Relaxed structures from a DFT study of these cases:
- methoxo(methyl)bis(methylcyclopentadienyl)hafnium adsorbed on a full inhibitor layer of ethanol (bound by EtOH → C2H5O* + ½ H2; 5.7 per nm²) on bare Ru(0001)
- the reaction Hf(MeCp)2Me(OMe) → C14H19HfO* + H* (by C-H scission; Hf(MeCp)2Me(OMe) = methoxo(methyl)bis(methylcyclopentadienyl)hafnium) at a full inhibitor layer of ethanol (bound by EtOH → C2H5O* + ½ H2; 5.7 per nm²) on bare Ru(0001)
- the reaction [C2H5O]* + Hf(MeCp)2Me(OMe) → Me* + [C2H5O]Hf(MeCp)2(OMe) (Hf(MeCp)2Me(OMe) = methoxo(methyl)bis(methylcyclopentadienyl)hafnium) at a full inhibitor layer of ethanol (bound by EtOH → C2H5O* + ½ H2; 5.7 per nm²) on bare Ru(0001)
- the reaction Hf(MeCp)2Me(OMe) → Hf(MeCp)2(OMe)* + Me* (Hf(MeCp)2Me(OMe) = methoxo(methyl)bis(methylcyclopentadienyl)hafnium) at a full inhibitor layer of ethanol (bound by EtOH → C2H5O* + ½ H2; 5.7 per nm²) on bare Ru(0001)
- methoxo(methyl)bis(methylcyclopentadienyl)hafnium adsorbed on a full inhibitor layer of ethanol (bound by EtOH → C2H5O* + ½ H2; 5.7 per nm²), less one molecule per cell, on bare Ru(0001)
- the reaction Hf(MeCp)2Me(OMe) → C14H19HfO* + H* (by C-H scission; Hf(MeCp)2Me(OMe) = methoxo(methyl)bis(methylcyclopentadienyl)hafnium) at a full inhibitor layer of ethanol (bound by EtOH → C2H5O* + ½ H2; 5.7 per nm²), less one molecule per cell, on bare Ru(0001)
- the reaction [C2H5O]* + Hf(MeCp)2Me(OMe) → Me* + [C2H5O]Hf(MeCp)2(OMe) (Hf(MeCp)2Me(OMe) = methoxo(methyl)bis(methylcyclopentadienyl)hafnium) at a full inhibitor layer of ethanol (bound by EtOH → C2H5O* + ½ H2; 5.7 per nm²), less one molecule per cell, on bare Ru(0001)

They can include metastable forms and reference structures, such as a clean host or a free molecule. Learned potentials proposed many of the starting structures, and made any amorphous part.

A slab (C16H40O8Ru100), relaxed in r2SCAN+rVV10 with the first 50 atoms held:
164
Lattice="13.485 0 0 -6.7425 11.6784 0 0 0 25" pbc="T T F"
Ru 0 1.557 6
Ru 2.697 1.557 6
Ru 5.394 1.557 6
Ru 8.091 1.557 6
Ru 10.788 1.557 6
Ru -1.349 3.893 6
Ru 1.348 3.893 6
Ru 4.045 3.893 6
Ru 6.742 3.893 6
Ru 9.439 3.893 6
Ru -2.697 6.229 6
Ru 0 6.229 6
Ru 2.697 6.229 6
Ru 5.394 6.229 6
Ru 8.091 6.229 6
Ru -4.046 8.564 6
Ru -1.349 8.564 6
Ru 1.348 8.564 6
Ru 4.045 8.564 6
Ru 6.742 8.564 6
Ru -5.394 10.9 6
Ru -2.697 10.9 6
Ru 0 10.9 6
Ru 2.697 10.9 6
Ru 5.394 10.9 6
Ru 1.348 0.779 8.126
Ru 4.045 0.779 8.126
Ru 6.742 0.779 8.126
Ru 9.439 0.779 8.126
Ru 12.136 0.779 8.126
Ru 0 3.114 8.126
Ru 2.697 3.114 8.126
Ru 5.394 3.114 8.126
Ru 8.091 3.114 8.126
Ru 10.788 3.114 8.126
Ru -1.349 5.45 8.126
Ru 1.348 5.45 8.126
Ru 4.045 5.45 8.126
Ru 6.742 5.45 8.126
Ru 9.439 5.45 8.126
Ru -2.697 7.786 8.126
Ru 0 7.786 8.126
Ru 2.697 7.786 8.126
Ru 5.394 7.786 8.126
Ru 8.091 7.786 8.126
Ru -4.046 10.121 8.126
Ru -1.349 10.121 8.126
Ru 1.348 10.121 8.126
Ru 4.045 10.121 8.126
Ru 6.742 10.121 8.126
Ru 2.687 1.549 10.247
Ru -1.341 3.885 10.247
Ru 4.04 3.896 10.23
Ru -2.696 6.229 10.246
Ru -0.003 6.223 10.249
Ru -4.054 8.555 10.24
Ru -1.332 8.559 10.249
Ru 4.038 8.566 10.236
Ru -0.008 10.897 10.246
Ru 2.708 10.902 10.249
Ru -0.005 1.558 10.261
Ru 5.395 1.551 10.253
Ru 8.091 1.57 10.251
Ru 10.794 1.558 10.287
Ru 1.34 3.892 10.255
Ru 6.748 3.899 10.272
Ru 9.432 3.887 10.251
Ru 2.698 6.222 10.268
Ru 5.409 6.218 10.259
Ru 8.091 6.224 10.273
Ru 1.347 8.557 10.265
Ru 6.748 8.569 10.257
Ru -5.397 10.904 10.257
Ru -2.69 10.91 10.254
Ru 5.398 10.912 10.259
Ru 1.308 0.79 12.297
Ru 4.034 0.828 12.31
Ru 6.786 0.754 12.311
Ru 9.424 0.767 12.319
Ru 12.14 0.788 12.312
Ru 0.034 3.091 12.303
Ru 2.699 3.084 12.303
Ru 5.374 3.091 12.282
Ru 8.079 3.117 12.302
Ru 10.804 3.109 12.326
Ru -1.404 5.411 12.304
Ru 4.068 5.434 12.296
Ru 6.726 5.438 12.349
Ru 9.479 5.433 12.314
Ru 1.326 5.463 12.31
Ru 0.039 7.738 12.322
Ru -2.673 7.828 12.291
Ru 5.364 7.801 12.266
Ru 8.095 7.785 12.309
Ru -4.004 10.122 12.285
Ru -1.382 10.097 12.314
Ru 4.067 10.118 12.298
Ru 1.322 10.172 12.296
Ru 2.711 7.797 12.364
Ru 6.793 10.126 12.36
O 4.107 8.657 13.823
O 3.944 2.32 13.881
O -2.664 4.793 13.897
O 1.222 6.886 13.904
O -2.682 9.304 13.85
O 1.326 11.634 13.869
O 6.3 5.467 14.312
H 8.269 8.249 14.295
O 6.996 9.921 14.351
H 6.534 7.909 14.567
H 5.876 3.506 14.8
H 7.575 3.934 14.843
C 7.31 8.656 14.799
H 2.111 3.889 15.1
C 6.565 4.321 15.074
C -2.508 5.228 15.245
H -0.138 6.122 15.213
H -2.176 6.275 15.223
C 0.818 6.647 15.249
C 4.112 8.839 15.242
C 3.607 2.37 15.265
H 3.753 4.519 15.317
C -2.671 9.288 15.273
C 1.278 11.577 15.289
H 0.237 8.695 15.376
H -3.898 11.033 15.439
H -2.156 11.36 15.436
H 2.859 1.594 15.46
H 8.694 1.916 15.514
H 8.909 5.692 15.487
H 3.188 9.363 15.496
H 4.954 9.497 15.475
H 6.933 1.722 15.559
C 3.059 3.73 15.624
H -3.437 8.583 15.608
H -1.701 8.91 15.601
H 0.431 10.941 15.574
H 2.202 11.102 15.635
H -1.718 4.619 15.703
H 1.545 5.974 15.715
H 3.373 6.869 15.651
H 5.125 6.987 15.687
H 4.508 2.135 15.845
C -2.929 10.677 15.799
C 7.88 1.28 15.872
C 4.204 7.509 15.947
C 9.685 5.125 16.008
C 0.7 7.943 16.02
H 9.358 4.088 16.097
H 1.671 8.321 16.333
C 7.568 8.642 16.3
C 6.439 4.609 16.562
H 7.938 7.666 16.621
H -5.199 9.413 16.578
H 2.891 3.806 16.702
H 5.414 4.882 16.817
H 6.635 8.846 16.828
H 7.091 5.433 16.854
H 0.082 7.808 16.911
H -2.929 10.688 16.892
H 7.914 1.243 16.963
H 9.808 5.536 17.014
H 4.167 7.649 17.031
H 6.715 3.726 17.145

A slab (C30H60HfO9Ru100), relaxed in r2SCAN+rVV10 with the first 50 atoms held:
200
Lattice="13.485 0 0 -6.7425 11.6784 0 0 0 30" pbc="T T F"
Ru 0 1.557 6
Ru 2.697 1.557 6
Ru 5.394 1.557 6
Ru 8.091 1.557 6
Ru 10.788 1.557 6
Ru -1.349 3.893 6
Ru 1.348 3.893 6
Ru 4.045 3.893 6
Ru 6.742 3.893 6
Ru 9.439 3.893 6
Ru -2.697 6.229 6
Ru 0 6.229 6
Ru 2.697 6.229 6
Ru 5.394 6.229 6
Ru 8.091 6.229 6
Ru -4.046 8.564 6
Ru -1.349 8.564 6
Ru 1.348 8.564 6
Ru 4.045 8.564 6
Ru 6.742 8.564 6
Ru -5.394 10.9 6
Ru -2.697 10.9 6
Ru 0 10.9 6
Ru 2.697 10.9 6
Ru 5.394 10.9 6
Ru 1.348 0.779 8.126
Ru 4.045 0.779 8.126
Ru 6.742 0.779 8.126
Ru 9.439 0.779 8.126
Ru 12.136 0.779 8.126
Ru 0 3.114 8.126
Ru 2.697 3.114 8.126
Ru 5.394 3.114 8.126
Ru 8.091 3.114 8.126
Ru 10.788 3.114 8.126
Ru -1.349 5.45 8.126
Ru 1.348 5.45 8.126
Ru 4.045 5.45 8.126
Ru 6.742 5.45 8.126
Ru 9.439 5.45 8.126
Ru -2.697 7.786 8.126
Ru 0 7.786 8.126
Ru 2.697 7.786 8.126
Ru 5.394 7.786 8.126
Ru 8.091 7.786 8.126
Ru -4.046 10.121 8.126
Ru -1.349 10.121 8.126
Ru 1.348 10.121 8.126
Ru 4.045 10.121 8.126
Ru 6.742 10.121 8.126
Ru 2.685 1.551 10.248
Ru 4.048 3.903 10.236
Ru -0.002 6.235 10.216
Ru -4.054 8.561 10.229
Ru -1.328 8.557 10.244
Ru 4.052 8.577 10.232
Ru 6.733 8.572 10.249
Ru 0 10.901 10.239
Ru 2.708 10.897 10.248
Ru -0.007 1.548 10.269
Ru 5.395 1.553 10.25
Ru 8.089 1.568 10.257
Ru 10.787 1.556 10.29
Ru -1.357 3.896 10.251
Ru 1.337 3.901 10.269
Ru 6.743 3.9 10.269
Ru 9.438 3.874 10.252
Ru -2.683 6.216 10.273
Ru 2.697 6.203 10.255
Ru 5.401 6.221 10.263
Ru 8.075 6.224 10.264
Ru 1.332 8.571 10.254
Ru -5.397 10.902 10.268
Ru -2.689 10.909 10.253
Ru 5.393 10.906 10.274
Ru 6.781 0.744 12.311
Ru 1.329 0.794 12.3
Ru 4.038 0.828 12.308
Ru 9.418 0.769 12.311
Ru 12.136 0.791 12.343
Ru 0.037 3.057 12.289
Ru 2.709 3.097 12.319
Ru 5.373 3.098 12.292
Ru 8.084 3.106 12.297
Ru 10.813 3.149 12.329
Ru 1.36 5.438 12.32
Ru 4.002 5.459 12.291
Ru 9.417 5.454 12.271
Ru -2.702 7.84 12.278
Ru 0.004 7.766 12.309
Ru 2.687 7.779 12.256
Ru 5.324 7.817 12.299
Ru 8.096 7.788 12.29
Ru -3.999 10.141 12.285
Ru -1.376 10.089 12.3
Ru 1.328 10.149 12.297
Ru 4.075 10.054 12.34
Ru -1.377 5.409 12.44
Ru 6.741 5.434 12.365
Ru 6.816 10.125 12.361
O 0.005 6.282 13.824
O 4.012 2.33 13.864
O -2.594 9.295 13.871
O 1.276 11.603 13.875
O -2.147 4.311 14.065
H 8.487 8.171 14.114
O 4.654 8.93 14.056
H 9.349 4.986 14.318
H 2.866 7.826 14.303
O 7.267 9.882 14.348
O 6.782 5.444 14.361
H 6.728 7.889 14.525
C 7.559 8.584 14.698
H 6.041 3.562 14.777
H 11.615 1.64 14.903
H 7.784 3.7 14.867
C 10.334 4.921 14.858
C 3.715 8.299 14.884
H 5.328 11.583 14.918
H 4.812 6.464 15.039
C 6.843 4.254 15.084
H -2.867 5.95 15.098
H 0.818 0.547 15.216
H 2.334 3.952 15.207
C -0.226 6.266 15.234
C 1.059 11.298 15.244
H 10.419 0.395 15.323
C 3.8 2.39 15.275
H 4.001 4.526 15.349
C -2.269 9.325 15.253
H 0.191 10.633 15.309
H -1.919 11.438 15.283
C 11.471 0.681 15.42
H -1.164 6.795 15.419
H -1.213 9.049 15.366
H 3.074 1.62 15.539
H -0.355 5.222 15.532
H 3.224 9.053 15.513
H 6.768 1.453 15.623
H -0.122 3.036 15.584
H 1.933 10.739 15.595
H -3.585 10.971 15.628
C 3.302 3.755 15.676
C 4.38 7.218 15.703
H 1.038 7.951 15.655
H 4.748 2.156 15.774
H 1.829 6.367 15.794
H -2.87 8.564 15.764
C -2.54 10.703 15.803
H 9.843 3.086 15.853
C 0.906 6.915 15.978
C 7.584 0.872 16.058
C 0.815 1.097 16.149
H 8.482 1.492 16.069
C 10.151 4.101 16.105
C 8.009 8.425 16.146
H 8.487 7.452 16.284
H 5.197 7.634 16.291
C 0.313 2.411 16.354
H 3.682 6.746 16.395
H -4.778 9.216 16.422
H 5.33 9.695 16.449
H 11.105 4.027 16.626
C 6.728 4.534 16.575
H 3.187 3.812 16.763
H 9.415 4.546 16.774
H 5.729 4.903 16.817
H 7.147 8.472 16.811
H 7.444 5.3 16.876
H -2.33 10.756 16.875
H 7.322 0.616 17.088
H 0.701 6.906 17.052
H 6.916 3.628 17.157
H 2.962 10.658 17.296
C 1.258 0.612 17.39
C 5.118 10.081 17.434
Hf 12.243 0.847 17.569
H -5.036 11.327 17.564
C 0.46 2.744 17.717
H -0.661 4.572 17.841
C 3.876 10.619 17.87
O 11.103 2.209 18.331
C 1.001 1.608 18.372
C 0.14 4.048 18.365
H 1.018 4.701 18.358
H 7.071 9.945 18.48
C 6.041 10.257 18.481
H 9.339 3.048 18.961
H 10.738 4.132 18.966
C 10.419 3.099 19.147
C 4.028 11.116 19.178
H 8.983 0.596 19.429
H 1.235 1.543 19.426
H -0.167 3.914 19.403
C 5.385 10.94 19.539
C 9.692 0.02 20.026
H 10.59 2.876 20.207
H 2.392 10.903 20.529
H 5.825 11.221 20.485
H 10.098 0.674 20.797

A slab (C30H60HfO9Ru100), relaxed in r2SCAN+rVV10 with the first 50 atoms held:
200
Lattice="13.485 0 0 -6.7425 11.6784 0 0 0 30" pbc="T T F"
Ru 0 1.557 6
Ru 2.697 1.557 6
Ru 5.394 1.557 6
Ru 8.091 1.557 6
Ru 10.788 1.557 6
Ru -1.349 3.893 6
Ru 1.348 3.893 6
Ru 4.045 3.893 6
Ru 6.742 3.893 6
Ru 9.439 3.893 6
Ru -2.697 6.229 6
Ru 0 6.229 6
Ru 2.697 6.229 6
Ru 5.394 6.229 6
Ru 8.091 6.229 6
Ru -4.046 8.564 6
Ru -1.349 8.564 6
Ru 1.348 8.564 6
Ru 4.045 8.564 6
Ru 6.742 8.564 6
Ru -5.394 10.9 6
Ru -2.697 10.9 6
Ru 0 10.9 6
Ru 2.697 10.9 6
Ru 5.394 10.9 6
Ru 1.348 0.779 8.126
Ru 4.045 0.779 8.126
Ru 6.742 0.779 8.126
Ru 9.439 0.779 8.126
Ru 12.136 0.779 8.126
Ru 0 3.114 8.126
Ru 2.697 3.114 8.126
Ru 5.394 3.114 8.126
Ru 8.091 3.114 8.126
Ru 10.788 3.114 8.126
Ru -1.349 5.45 8.126
Ru 1.348 5.45 8.126
Ru 4.045 5.45 8.126
Ru 6.742 5.45 8.126
Ru 9.439 5.45 8.126
Ru -2.697 7.786 8.126
Ru 0 7.786 8.126
Ru 2.697 7.786 8.126
Ru 5.394 7.786 8.126
Ru 8.091 7.786 8.126
Ru -4.046 10.121 8.126
Ru -1.349 10.121 8.126
Ru 1.348 10.121 8.126
Ru 4.045 10.121 8.126
Ru 6.742 10.121 8.126
Ru 2.688 1.547 10.236
Ru 5.403 1.548 10.249
Ru -0.002 1.551 10.238
Ru 4.042 3.901 10.234
Ru 9.434 3.876 10.238
Ru 0.001 6.229 10.23
Ru -4.054 8.547 10.244
Ru 4.05 8.569 10.218
Ru 6.751 8.556 10.236
Ru -2.686 10.906 10.247
Ru -0.005 10.904 10.245
Ru 2.709 10.899 10.245
Ru 8.096 1.568 10.253
Ru 10.795 1.554 10.286
Ru -1.351 3.902 10.26
Ru 1.345 3.904 10.27
Ru 6.742 3.892 10.26
Ru -2.684 6.224 10.265
Ru 2.695 6.217 10.257
Ru 5.409 6.22 10.261
Ru 8.09 6.234 10.264
Ru -1.327 8.563 10.254
Ru 1.339 8.567 10.278
Ru -5.388 10.907 10.272
Ru 5.394 10.911 10.283
Ru 1.31 0.787 12.328
Ru 4.034 0.824 12.3
Ru 6.788 0.758 12.313
Ru 9.423 0.754 12.306
Ru 0.009 3.062 12.317
Ru 2.727 3.105 12.297
Ru 5.351 3.103 12.279
Ru 10.768 3.147 12.308
Ru 8.039 3.166 12.334
Ru 4.021 5.438 12.288
Ru 6.776 5.395 12.339
Ru 1.371 5.451 12.314
Ru 9.489 5.458 12.271
Ru 0.018 7.769 12.314
Ru 2.746 7.803 12.295
Ru 5.365 7.787 12.27
Ru 8.054 7.815 12.321
Ru -2.698 7.858 12.304
Ru -4.01 10.139 12.273
Ru -1.379 10.096 12.306
Ru 4.055 10.091 12.312
Ru 6.79 10.075 12.317
Ru 1.325 10.155 12.301
Ru 12.146 0.789 12.351
Ru -1.351 5.448 12.409
O 0.096 6.26 13.842
O 8.082 0.003 13.887
O 3.955 2.284 13.894
O 10.71 4.669 13.863
O 4.122 8.588 13.857
O -2.554 9.264 13.924
C -0.003 1.579 14.036
O 7.283 8.788 14.02
O 7.54 4.312 14.085
H 0.922 1.117 14.444
H -0.016 2.636 14.405
H 12.621 1.062 14.514
H 5.629 4.215 14.865
H -4.87 10.933 15.007
H 6.6 2.755 15.071
C 6.64 3.854 15.092
H -0.97 8.704 15.087
H 8.923 2.124 15.194
H 2.054 3.58 15.249
H 2.254 6.926 15.173
H 5.831 7.001 15.161
H -4.544 8.495 15.204
C -1.968 9.141 15.212
H -1.394 11.195 15.193
C 8.186 0.115 15.302
H 10.182 0.892 15.293
C 3.666 2.168 15.28
C 10.486 4.778 15.259
C 0.241 6.254 15.258
C 4.391 8.588 15.253
C 7.935 8.92 15.269
H 3.023 1.291 15.427
H 9.422 4.591 15.418
H 1.09 8.232 15.389
H 5.135 9.37 15.444
H 4.189 6.452 15.49
H 11.196 2.79 15.614
H 0.495 5.233 15.562
H -2.793 5.815 15.559
H 7.2 0.361 15.709
C 9.194 1.176 15.669
H 3.61 4.291 15.679
H -0.725 6.52 15.704
C 1.33 7.206 15.681
C 4.913 7.242 15.703
C -5.485 10.363 15.71
H 1.735 10.811 15.7
H 7 10.809 15.723
H 4.606 1.978 15.815
C 2.98 3.409 15.807
H -2.571 8.444 15.812
H 3.468 8.854 15.78
C -1.869 10.491 15.884
C -2.151 3.79 16.024
H -1.091 4.036 15.959
H 7.373 8.323 16.005
H -2.852 10.883 16.142
C 7.058 4.339 16.468
H 7.214 5.42 16.459
H -5.046 10.445 16.709
H 9.251 1.324 16.752
H 7.98 3.856 16.799
H 1.488 7.161 16.762
H 5.112 7.25 16.778
H -1.267 10.425 16.795
H 0.581 1.424 16.853
H 2.743 3.291 16.868
H 3.888 10.855 16.968
H 11.04 3.77 17.076
H 6.273 4.109 17.195
H 6.244 9.88 17.808
C 0.541 1.56 17.925
C 4.192 10.737 17.997
H -0.271 3.631 18.138
H 1.458 11.198 18.222
C 5.426 10.186 18.443
C 0.13 2.744 18.606
H -5.366 11.336 18.739
C 0.985 0.646 18.917
H 9.272 3.634 19.018
C 3.377 10.983 19.141
C 1.97 11.486 19.141
H 8.671 0.898 19.223
Hf 12.052 0.888 19.195
H 10.886 4.28 19.373
O 10.688 2.227 19.488
C 10.16 3.504 19.648
C 5.409 10.156 19.851
C 0.275 2.554 19.993
H 1.413 11.069 19.982
C 0.769 1.233 20.195
C 4.154 10.663 20.285
H 6.21 9.819 20.491
H 9.864 3.668 20.69
H -0.588 4.397 20.67
H 1.032 0.799 21.149
C -0.04 3.543 21.066
H 3.823 10.742 21.31
H 0.879 3.92 21.522
H -0.639 3.095 21.862

A slab (C16H40O8Ru100), relaxed in r2SCAN+rVV10 with the first 50 atoms held:
164
Lattice="13.485 0 0 -6.7425 11.6784 0 0 0 25" pbc="T T F"
Ru 0 1.557 6
Ru 2.697 1.557 6
Ru 5.394 1.557 6
Ru 8.091 1.557 6
Ru 10.788 1.557 6
Ru -1.349 3.893 6
Ru 1.348 3.893 6
Ru 4.045 3.893 6
Ru 6.742 3.893 6
Ru 9.439 3.893 6
Ru -2.697 6.229 6
Ru 0 6.229 6
Ru 2.697 6.229 6
Ru 5.394 6.229 6
Ru 8.091 6.229 6
Ru -4.046 8.564 6
Ru -1.349 8.564 6
Ru 1.348 8.564 6
Ru 4.045 8.564 6
Ru 6.742 8.564 6
Ru -5.394 10.9 6
Ru -2.697 10.9 6
Ru 0 10.9 6
Ru 2.697 10.9 6
Ru 5.394 10.9 6
Ru 1.348 0.779 8.126
Ru 4.045 0.779 8.126
Ru 6.742 0.779 8.126
Ru 9.439 0.779 8.126
Ru 12.136 0.779 8.126
Ru 0 3.114 8.126
Ru 2.697 3.114 8.126
Ru 5.394 3.114 8.126
Ru 8.091 3.114 8.126
Ru 10.788 3.114 8.126
Ru -1.349 5.45 8.126
Ru 1.348 5.45 8.126
Ru 4.045 5.45 8.126
Ru 6.742 5.45 8.126
Ru 9.439 5.45 8.126
Ru -2.697 7.786 8.126
Ru 0 7.786 8.126
Ru 2.697 7.786 8.126
Ru 5.394 7.786 8.126
Ru 8.091 7.786 8.126
Ru -4.046 10.121 8.126
Ru -1.349 10.121 8.126
Ru 1.348 10.121 8.126
Ru 4.045 10.121 8.126
Ru 6.742 10.121 8.126
Ru 0.017 1.553 10.245
Ru 8.088 1.568 10.239
Ru 10.785 1.552 10.249
Ru -1.336 3.905 10.243
Ru 6.739 3.885 10.245
Ru -2.696 6.222 10.249
Ru 2.709 6.218 10.247
Ru -4.059 8.551 10.231
Ru -1.34 8.558 10.249
Ru 2.714 10.883 10.247
Ru 2.692 1.552 10.259
Ru 5.396 1.563 10.264
Ru 1.348 3.89 10.258
Ru 4.06 3.891 10.26
Ru 9.426 3.891 10.259
Ru -0.011 6.218 10.256
Ru 5.392 6.226 10.256
Ru 8.087 6.229 10.254
Ru 1.344 8.571 10.252
Ru 4.047 8.573 10.271
Ru 6.744 8.563 10.265
Ru -5.393 10.909 10.262
Ru -2.693 10.916 10.251
Ru -0.009 10.892 10.26
Ru 5.383 10.89 10.283
Ru 4.054 0.796 12.303
Ru 6.775 0.766 12.304
Ru 9.379 0.759 12.286
Ru 12.124 0.817 12.285
Ru -0.029 3.091 12.298
Ru 2.668 3.135 12.286
Ru 8.088 3.136 12.29
Ru 10.781 3.075 12.29
Ru 4.081 5.447 12.292
Ru 9.471 5.426 12.321
Ru -1.427 5.472 12.349
Ru 1.342 5.469 12.298
Ru 6.761 5.461 12.29
Ru 2.67 7.742 12.293
Ru 5.416 7.75 12.298
Ru 8.054 7.748 12.298
Ru -2.705 7.829 12.289
Ru 0.038 7.754 12.319
Ru -4.01 10.081 12.279
Ru -1.382 10.091 12.312
Ru 6.758 10.101 12.305
Ru 1.338 10.156 12.31
Ru 1.355 0.74 12.355
Ru 5.383 3.113 12.354
Ru 4.067 10.079 12.398
O -1.253 2.372 13.847
O 8.142 0.072 13.867
O 1.381 6.938 13.85
O -2.736 9.299 13.867
O -2.794 5.097 14.014
O 1.284 0.538 14.346
O 5.289 3.123 14.342
H 6.552 10.734 14.311
H 4.146 1.371 14.361
H 2.484 3.299 14.369
O 4.016 10.066 14.38
H -5.257 10.183 14.647
C -5.958 11.017 14.829
H -3.63 6.763 14.904
H 3.966 8.059 14.87
C 4.366 2.308 14.966
H 5.55 8.811 14.983
C 8.506 0.416 15.213
H 8.799 1.47 15.204
C -0.951 2.622 15.22
C -3.234 5.78 15.186
C 4.472 8.997 15.162
C 3.053 2.994 15.279
H -0.743 3.693 15.314
C 1.41 6.913 15.274
C -2.86 9.277 15.287
H -0.059 8.459 15.427
H 1.605 9.039 15.407
H -0.038 2.067 15.452
H -3.837 8.843 15.536
H -1.757 11.079 15.537
H -3.503 11.322 15.479
H 2.636 11.484 15.46
H 9.412 5.204 15.6
H 0.762 6.097 15.611
H 2.434 6.685 15.59
H -1.278 6.442 15.747
H -2.089 8.61 15.682
H 2.384 2.331 15.831
H 3.236 3.917 15.835
C 0.951 8.252 15.791
C -2.714 10.666 15.848
H 6.527 0.841 15.9
H 11.147 1.152 15.935
H 4.794 1.918 15.904
H 10.491 2.798 15.852
C 11.378 2.208 16.094
C 7.368 0.204 16.173
C -2.13 5.935 16.205
H 0.3 10.842 16.181
C -6.257 11.091 16.318
H 13.141 0.089 16.526
H -1.799 4.972 16.594
C 4.237 9.276 16.638
H 6.979 10.102 16.706
H -5.371 11.458 16.842
H 0.951 8.282 16.883
H 3.173 9.346 16.859
H 4.703 10.218 16.928
H -2.748 10.643 16.941
H -2.481 6.54 17.045
H 11.623 2.357 17.149
H 7.688 0.473 17.183
H 4.665 8.476 17.248
